Relaxed structures: amorphous As39Ge9Se52

A learned potential made each cell by melting and quenching, and DFT then relaxed it at 0 K.

A cell of the glass, with its volume free (As38Ge9Se51), relaxed in r2SCAN+rVV10:
98
Lattice="14.1181 0 0 0 14.1181 0 0 0 14.1181" pbc="T T T"
Ge 1.878 11.077 0.188
Se 3.754 5.974 0.423
As 1.914 7.571 0.495
As 2.001 2.679 1.035
As 6.161 11.56 0.955
Se 13.962 10.319 1.147
As 6.237 0.002 1.277
Se 11.253 2.871 1.387
As 0.064 5.046 1.509
Se 12.578 6.905 1.519
Se 8.365 10.733 1.471
Se 11.767 13.294 1.552
Se 2.924 12.644 1.654
Se 7.771 3.672 2.019
As 9.935 4.774 2.007
Se 0.475 1.523 2.501
Se 3.918 2.776 2.472
Ge 3.517 5.099 2.634
As 13.517 12.166 2.736
Se 8.189 13.952 2.719
As 13.029 3.347 2.95
Se 9.619 8.165 3.142
As 2.431 9.17 3.409
Se 1.345 5.593 3.48
As 6.894 6.581 3.533
As 3.761 11.376 3.601
Ge 8.117 2.028 3.703
As 8.22 10.043 3.804
Se 11.909 10.868 4.01
Se 6.176 8.818 4.1
Se 4.79 5.819 4.493
Se 11.909 5.996 4.759
Se 0.487 8.996 4.805
Se 6.163 2.497 4.911
Se 2.822 13.205 4.858
As 10.306 13.857 4.954
Se 10.007 2.147 5.137
Ge 9.859 7.12 5.289
Se 7.979 5.716 5.56
As 2.595 7.98 5.568
As 6.722 12.995 5.921
Se 12.46 13.851 6.051
As 12.43 11.478 6.323
Se 13.507 2.828 6.586
Se 3.859 9.769 6.556
Se 9.817 8.992 6.749
Ge 12.659 5.013 6.793
As 0.836 11.101 6.765
Se 8.982 12.907 6.814
As 6.514 1.2 6.887
Ge 3.541 13.312 7.157
Se 4.14 1.499 7.346
Se 0.372 6.245 7.579
As 13.001 8.15 7.57
Se 5.549 12.212 7.944
Se 10.794 5.246 8.237
Se 1.542 12.923 8.361
As 4.988 6.322 8.549
Se 0.222 9.768 8.738
Se 10.928 1.835 8.923
As 13.346 1.969 8.884
As 9.399 7.968 8.916
As 6.132 8.558 8.872
As 3.836 9.552 9.009
Se 2.893 7.36 9.227
As 11.706 7.135 9.505
Se 9.376 10.191 9.876
Se 2.648 1.222 10.029
Se 7.22 2.651 10.163
Se 12.687 12.781 10.205
Se 8.622 13.465 10.166
Se 13.572 3.967 10.27
Ge 10.856 0.137 10.562
As 3.291 3.467 10.675
As 7.689 4.936 10.772
As 5.431 5.907 10.956
Se 6.403 8.113 11.253
As 5.946 1.246 11.671
As 1.156 1.187 11.947
As 1.13 3.666 11.948
Se 11.996 9.037 12.173
As 9.578 9.522 12.188
Se 1.466 12.024 12.179
Se 0.798 7.198 12.435
Se 11.339 5.159 12.51
As 13.12 12.085 12.484
Ge 8.165 12.952 12.452
Se 11.118 1.199 12.683
Se 6.306 11.456 12.686
As 4.492 2.905 12.791
Se 7.819 4.55 13.134
Se 10.124 11.707 13.101
Ge 12.667 7.006 13.229
As 7.61 0.949 13.575
As 3 1.042 13.597
As 13.003 0.18 13.748
As 9.555 6.013 13.899
Se 3.429 9.307 13.94

A cell of the glass, with its volume free (As40Ge9Se53), relaxed in r2SCAN+rVV10:
102
Lattice="14.3771 0 0 0 14.3771 0 0 0 14.3771" pbc="T T T"
As 7.247 3.684 0.024
As 13.22 0.429 0.135
Se 12 6.081 0.1
As 9.437 2.553 0.295
Se 12.842 2.794 0.371
Se 1.086 7.713 0.476
Ge 0.797 3.589 0.577
Se 2.744 14.238 0.718
Se 8.815 9.538 1.099
Ge 1.817 12.103 1.279
Se 8.844 13.315 1.33
As 11.18 9.333 1.484
Se 7.781 6.51 1.81
As 0.744 0.626 1.858
Ge 4.727 4.808 2.039
As 5.822 7.956 1.985
Se 3.395 10.49 1.968
As 12.755 6.68 2.314
As 7.069 4.296 2.469
Se 3.436 2.899 2.593
As 4.926 12.322 2.566
As 14.126 4.58 2.757
As 10.322 0.102 2.86
Se 11.549 11.087 3.089
Se 0.482 12.908 3.064
Se 4.239 6.766 3.307
As 6.564 0.789 3.416
As 12.01 3.477 3.589
Se 10.98 5.697 3.644
As 8.803 1.866 3.754
Se 6.572 11.172 3.899
Se 0.276 9.315 3.993
Se 3.97 13.327 4.548
Se 0.935 5.463 4.642
As 12.34 9.451 4.68
As 3.834 3.275 4.92
As 9.787 13.312 5.036
As 6.989 6.08 5.135
As 6.342 13.308 5.122
Se 5.907 2.054 5.356
Se 2.025 1.774 5.645
Se 3.397 9.722 5.588
As 12.196 13.234 5.718
Se 12.681 2.837 5.834
Se 9.394 1.155 5.986
Ge 0.53 3.617 6.1
Se 8.87 5.082 6.173
Se 9.477 8.975 6.226
Ge 1.146 9.519 6.179
As 12.41 10.986 6.722
As 10.446 6.836 6.92
Se 5.505 6.302 7.018
As 6.171 8.563 7.014
Se 0.347 11.578 7.028
As 2.117 6.314 7.631
Se 4.226 9.847 7.784
Se 0.44 8.013 7.891
As 11.61 14.297 7.904
Se 4.601 3.437 8.02
As 4.009 1.104 8.209
Se 0.816 4.394 8.322
Ge 9.131 9.755 8.463
Se 9.088 12.133 8.62
Se 13.756 0.516 8.85
Se 10.352 3.217 9.097
Se 7.124 8.803 9.244
As 9.597 6.684 9.255
Se 2.993 12.377 9.485
As 11.352 12.395 9.455
Se 6.11 0.826 9.567
Se 3.492 6.457 9.64
Se 11.482 5.155 9.753
Se 10.736 8.76 9.896
As 2.408 1.482 10.115
Ge 5.46 3.11 10.213
As 5.093 11.632 10.397
As 12.689 1.298 10.921
As 8.873 2.561 10.916
Se 7.242 4.426 10.935
Se 10.905 14.019 11.236
Se 1.863 9.145 11.267
As 2.984 13.879 11.424
Se 0.118 5.837 11.488
Se 3.573 2.942 11.63
As 5.5 13.785 11.57
As 2.331 6.841 11.679
Se 8.069 11.186 12.242
Se 12.736 9.105 12.341
Se 0.082 0.487 12.427
Se 10.408 3.297 12.585
Se 6.297 8.06 12.72
Se 4.38 11.346 12.752
As 9.423 9.329 13.105
Ge 0.533 9.335 13.209
As 6.351 10.312 13.651
As 11.476 10.618 13.719
Se 0.48 11.623 13.769
As 8.393 0.449 13.854
Ge 14.317 5.766 13.881
Se 4.188 5.257 14.135
Se 6.215 1.486 14.192
As 4.467 7.646 14.249

A cell of the glass, with its volume free (As38Ge9Se51), relaxed in r2SCAN+rVV10:
98
Lattice="14.1615 0 0 0 14.1615 0 0 0 14.1615" pbc="T T T"
As 5.276 3.706 0.152
Se 0.039 11.917 0.216
Se 4.186 7.013 0.54
Ge 11.812 12.044 0.5
Se 1.584 0.765 0.832
Se 11.075 5.834 0.79
As 0.773 9.682 0.798
As 1.55 4.071 0.967
Se 0.399 6.162 1.114
Se 8.311 11.772 1.333
Se 3.862 11.208 1.492
As 3.788 1.044 1.737
Se 10.502 2.559 1.796
As 3.754 4.978 1.756
As 8.723 0.935 1.948
Se 7.796 5.77 2.279
Se 10.218 8.789 2.539
Se 7.005 2.487 2.675
Se 11.722 12.25 2.892
Ge 3.636 13.087 2.94
Se 6.255 9.24 3.033
As 0.688 0.837 3.114
Se 0.11 9.336 3.084
Ge 9.712 11.043 3.094
Ge 8.158 7.861 3.342
As 2.093 8.042 3.645
As 2.729 2.19 3.674
Se 1.455 12.878 3.934
As 10.529 3.5 3.968
As 8.073 3.05 4.713
Se 5.218 13.437 4.685
Se 3.157 9.889 4.825
As 14.019 5.113 5.071
Se 4.76 6.633 5.081
Se 11.649 1.718 5.156
Se 8.672 11.349 5.19
As 5.346 8.977 5.269
Se 8.246 0.774 5.432
As 3.621 0.873 5.647
As 0.995 7.254 5.736
Se 8.542 7.408 5.654
Se 12.025 9.352 5.661
Se 4.793 2.969 6.053
Ge 9.702 9.429 6.161
Se 0.972 3.332 6.347
As 3.038 6.194 6.731
As 10.002 1.439 6.918
Se 12.439 5.387 6.899
Se 14.101 13.982 7.255
Se 10.353 13.327 7.539
As 6.606 2.797 7.668
As 12.549 10.576 7.717
As 13.194 3.278 7.825
Se 6.514 5.218 7.926
Se 0.763 10.198 7.859
Se 3.51 12.985 8.187
Se 3.519 7.946 8.356
Se 9.426 9.768 8.482
Ge 1.228 12.437 8.531
As 11.588 8.716 9.015
Se 1.949 4.886 9.298
As 13.346 0.595 9.424
Se 10.246 4.896 9.65
As 5.376 2.243 9.796
Ge 7.865 5.107 9.829
Se 6.079 10.662 9.755
As 11.207 13.502 9.758
Se 6.518 0.102 10.019
As 13.86 4.455 9.993
Ge 4.781 12.629 10.173
As 2.391 7.041 10.326
Se 14.138 7.529 10.441
Se 9.971 1.233 10.598
Se 0.457 13.082 10.677
Se 8.001 7.231 10.907
Se 11.645 10.058 11.016
Se 7.036 3.355 11.22
As 5.115 9.181 11.346
As 10.252 6.47 11.501
As 13.888 9.58 11.735
Se 2.929 10.151 11.702
As 0.402 2.824 11.764
Se 8.914 11.997 12.048
As 3.456 12.403 12.246
Ge 9.598 0.043 12.626
Se 3.784 2.688 12.728
As 2.103 4.392 12.731
As 5.631 5.87 13.139
Se 12.853 3.266 13.371
As 9.464 4.962 13.369
Se 6.092 9.831 13.425
As 12.961 5.701 13.478
Se 11.739 0.024 13.622
Se 7.953 1.259 13.824
Se 13.004 8.737 13.848
As 9.741 10.695 13.869
As 5.301 12.061 13.902
As 7.791 6.649 14.152

A cell of the glass, with its volume free (As40Ge9Se53), relaxed in r2SCAN+rVV10:
102
Lattice="14.2553 0 0 0 14.2553 0 0 0 14.2553" pbc="T T T"
Se 8.829 1.91 0.236
Se 6.353 4.452 0.726
Se 11.717 14.091 0.819
Ge 5.437 6.67 0.918
As 11.303 10.689 0.878
Se 6.911 13.182 1.075
As 0.4 12.39 1.156
As 5.353 0.752 1.325
Se 10.492 5.504 1.271
As 9.118 3.63 2.028
Se 1.134 2.702 2.087
Se 13.286 7.982 2.242
As 13.871 5.596 2.281
As 3.125 4.131 2.376
As 13.404 14.036 2.552
Se 5.42 10.367 2.912
Se 3.726 14.059 2.878
As 1.917 6.235 3.063
Se 6.422 1.822 3.228
Se 10.879 2.403 3.171
Se 4.959 6.81 3.195
Se 1.397 10.376 3.339
Ge 6.642 12.426 3.322
Ge 10.445 6.424 3.52
Se 9.944 8.695 3.502
As 7.481 7.875 3.605
As 12.33 12.151 3.804
As 10.167 13.444 3.807
Se 8.267 5.628 4.228
As 0.248 8.465 4.295
Se 8.661 11.607 4.345
Ge 3.543 10.381 4.371
As 5.467 0.008 4.57
As 3.778 4.005 4.801
Se 12.239 5.653 4.986
Se 1.88 5.397 5.335
As 10.214 2.98 5.428
As 12.375 9.349 5.446
Se 2.918 1.894 5.655
Se 3.696 8.574 5.901
Se 3.626 12.165 5.924
Se 13.365 12.774 5.938
Se 8.532 1.304 6.14
Ge 7.188 8.125 6.094
Se 11.998 1.552 6.183
As 10.396 13.971 6.236
As 7.088 4.403 6.92
As 12.331 7.328 6.905
Se 9.449 8.068 6.997
Se 5.877 6.453 7.236
Se 6.675 10.2 7.163
As 13.007 10.777 7.343
Se 0.467 7.391 7.535
As 4.282 10.355 7.459
As 1.029 9.716 7.662
Ge 3.666 2.27 7.866
Se 7.167 13.272 8.133
As 0.149 2.906 8.301
Se 5.832 3.086 8.529
Se 8.848 4.688 8.611
Se 3.494 0.039 8.662
As 8.622 7.081 9.048
Se 2.283 3.786 9.087
As 9.959 11.547 9.059
As 10.626 13.914 9.227
As 8.33 0.624 9.5
Se 14.14 0.828 9.555
Se 13.195 4.58 9.56
As 12.057 8.819 9.672
As 7.593 11.677 9.907
Ge 1.131 9.646 10.136
As 11.475 3.025 10.246
Se 10.614 7.063 10.501
Se 3.349 8.779 10.485
Se 0.746 11.903 10.823
As 11.367 10.843 10.945
As 3.397 0.445 11.04
Se 13.85 8.124 11.134
As 12.937 1.504 11.524
Se 5.415 1.688 11.489
Se 7.788 13.523 11.462
Se 11.005 0.031 11.608
As 4.302 3.827 11.689
Se 4.403 12.614 11.754
Se 7.143 6.716 12.054
As 8.801 2.763 12.31
Se 10.743 4.133 12.29
As 9.688 9.646 12.327
Ge 2.274 12.079 12.642
As 6.714 4.46 12.66
Ge 3.799 8.868 12.825
Se 5.97 9.821 13.281
Se 3.18 2.94 13.585
Se 3.519 6.716 13.764
Se 11.329 8.657 13.785
As 12.731 12.268 13.824
Se 9.359 11.467 13.932
As 0.749 3.318 14.043
Se 2.206 10.147 14.018
Se 1.622 13.93 13.998
As 7.258 8.016 14.118
Se 0.225 5.655 14.164

A cell of the glass, with its volume free (As38Ge9Se51), relaxed in r2SCAN+rVV10:
98
Lattice="14.0123 0 0 0 14.0123 0 0 0 14.0123" pbc="T T T"
As 8.796 0.868 0.052
Se 10.727 7.96 1.015
As 0.632 8.2 1.077
Ge 13.082 13.945 1.129
As 2.446 0.952 1.481
Se 3.086 8.461 1.498
Se 10.411 5.76 1.639
Se 13.005 2.258 1.773
Se 4.744 12.787 1.844
Se 1.118 13.006 1.896
Se 10.973 13.172 1.887
Se 7.543 3.834 2.051
Se 1.864 4.459 2.053
As 7.228 7.718 2.061
As 5.593 10.549 2.053
As 5.081 3.791 2.185
As 7.996 11.166 2.357
As 1.069 2.363 2.987
As 8.434 5.845 3.137
Se 12.405 10.136 3.402
Se 8.497 9.168 3.527
Se 4.945 5.495 3.89
As 11.085 12.081 4.028
Ge 2.562 5.429 4.146
Se 9.996 3.008 4.386
Se 1.649 7.566 4.546
Se 2.759 10.901 4.649
Se 12.545 5.794 4.732
Se 6.365 2.045 4.939
Se 12.757 13.529 5.021
Se 6.369 12.213 5.221
As 12.199 3.378 5.26
Se 3.024 0.547 5.49
As 10.728 7.368 5.459
Se 5.259 8.702 5.523
As 12.468 9.249 5.653
Ge 4.063 12.447 5.873
Se 1.721 4.274 6.016
Ge 6.972 0.183 6.311
Ge 0.434 6.385 6.418
As 3.213 9.443 6.55
As 4.519 2.147 6.561
Ge 9.361 2.658 6.673
Se 10.852 10.68 6.776
Se 9.239 0.253 6.908
Ge 12.51 12.419 7.111
As 6.397 7.516 7.275
Se 7.455 3.952 7.37
Se 11.477 3.259 7.577
Se 0.152 1.274 7.734
Se 10.282 7.038 7.765
Se 0.476 11.298 7.788
Se 4.686 6.007 8.036
Se 3.996 11.379 7.976
Se 5.595 0.694 8.178
Se 7.867 10.473 8.441
As 12.264 8.184 8.664
As 1.937 0.01 8.8
As 12.476 0.035 8.976
As 5.951 9.145 9.083
Se 1.426 7.591 9.386
As 8.155 4.695 9.59
As 13.445 6.226 9.613
As 0.24 12.505 9.916
Se 2.447 2.037 10.09
Se 9.162 2.525 10.138
As 10.921 11.403 10.329
Ge 4.795 6.304 10.53
Se 6.892 7.653 10.714
As 8.524 10.8 10.707
Se 6.081 4.127 10.787
Se 11.568 9.126 10.778
Se 7.658 13.053 10.995
Se 12.968 2.925 11.097
As 1.068 9.195 11.243
Se 10.466 5.8 11.627
Se 3.387 9.771 11.649
Ge 10.722 3.421 11.67
As 9.688 14 11.894
Se 1.811 5.068 11.99
As 12.719 6.505 12.014
Se 3.871 13.14 12.037
As 3.65 1.531 12.123
As 10.999 12.04 12.76
Se 12.923 13.566 12.764
As 13.678 4.37 12.888
As 1.565 7.288 12.855
Se 6.668 1.812 13.33
As 7.09 4.2 13.254
As 3.908 7.996 13.254
Se 1.58 1.682 13.387
As 5.959 10.438 13.579
As 5.728 12.923 13.609
Se 13.994 10.021 13.908
Se 10.204 2.798 13.959
Se 4.881 4.866 14
As 8.57 8.047 13.965
As 8.414 10.494 13.958

A cell of the glass, with its volume free (As40Ge9Se53), relaxed in r2SCAN+rVV10:
102
Lattice="14.4441 0 0 0 14.4441 0 0 0 14.4441" pbc="T T T"
Ge 9.135 5.675 0.108
As 11.7 3.751 0.194
As 3.239 8.594 0.284
Se 3.657 6.196 0.642
As 11.854 7.742 0.671
Se 1.988 3.14 0.768
Se 9.486 7.804 1.176
As 5.973 6.486 1.295
Se 5.129 1.499 1.367
As 7.333 13.197 1.49
As 0.292 5.747 1.579
Se 9.685 3.942 1.655
Se 3.934 12.322 1.685
As 13.792 0.128 1.839
As 8.432 0.923 1.886
Se 12.574 9.68 1.918
Se 12.462 5.978 2.27
Se 13.139 2.343 2.586
As 4.392 3.416 2.646
As 6.634 4.521 2.681
As 0.791 3.617 2.81
Se 10.395 14.296 2.781
Se 6.392 9.297 2.892
As 5.441 14.036 2.892
As 10.725 10.408 3.259
Ge 4.584 10.77 3.327
Se 1.22 14.191 3.326
Se 2.588 9.721 4.016
As 7.677 10.91 4.231
Se 2.766 6.226 4.739
Se 7.375 0.961 4.774
Se 6.623 5.7 4.772
Se 4.224 2.646 4.911
As 10.445 8.52 4.942
Se 12.128 11.585 4.852
As 9.025 13.772 4.857
Se 13.943 8.354 5.027
Se 5.652 11.793 5.24
As 14.311 14.357 5.315
Se 13.887 4.464 5.518
As 3.774 8.279 5.53
Ge 4.556 4.879 5.625
Se 9.974 3.548 5.971
Se 8.54 9.551 6.061
As 12.269 9.616 6.264
Se 0.635 12.321 6.424
Ge 14.125 6.597 6.617
Se 1.348 1.198 6.761
Se 10.351 14.276 6.84
Ge 12.003 4.195 6.959
Ge 9.263 1.803 7.528
Se 2.451 8.803 7.533
Se 6.916 1.714 7.687
As 6.495 6.585 7.735
Se 12.055 6.429 7.884
Se 4.742 4.923 7.97
As 1.677 6.641 8.115
As 1.317 13.773 8.28
Se 12.617 2.593 8.608
As 8.165 5.08 8.839
As 13.332 13.466 8.943
As 0.284 3.692 8.97
Se 10.468 10.305 9.215
Se 5.965 8.266 9.337
Se 9.419 6.876 9.749
As 14.22 11.317 9.77
Se 9.635 2.142 9.863
As 0.083 7.559 9.904
As 7.218 1.953 10.113
Se 7.232 11.831 10.307
Se 1.242 2.109 10.535
Se 4.384 14.076 10.469
Se 6.819 4.324 10.654
As 13.835 5.294 10.712
As 3.082 3.665 10.864
Ge 8.698 10.058 10.856
As 12.166 10.512 10.906
Se 12.827 0.245 10.963
As 7.647 7.816 11.043
As 1.974 7.603 11.555
Se 3.856 10.743 11.788
Se 0.82 11.916 11.821
Se 12.534 8.575 12.028
As 1.444 5.229 12.072
As 10.807 12.296 12.109
Ge 6.009 11.553 12.339
As 3.913 0.226 12.557
Se 8.272 14.316 12.555
Se 4.258 2.71 12.709
As 4.625 8.612 12.673
Ge 13.793 13.49 12.808
Se 10.76 5.278 12.91
Se 9.546 10.514 13.054
Se 1.07 8.482 13.596
Se 11.213 1.58 13.672
Se 6.588 9.689 13.699
As 6.272 13.678 13.677
Se 6.915 5.469 13.764
As 8.847 1.784 13.999
As 0.189 4.186 14.021
Se 12.067 12.511 14.109
Se 0.708 0.335 14.263
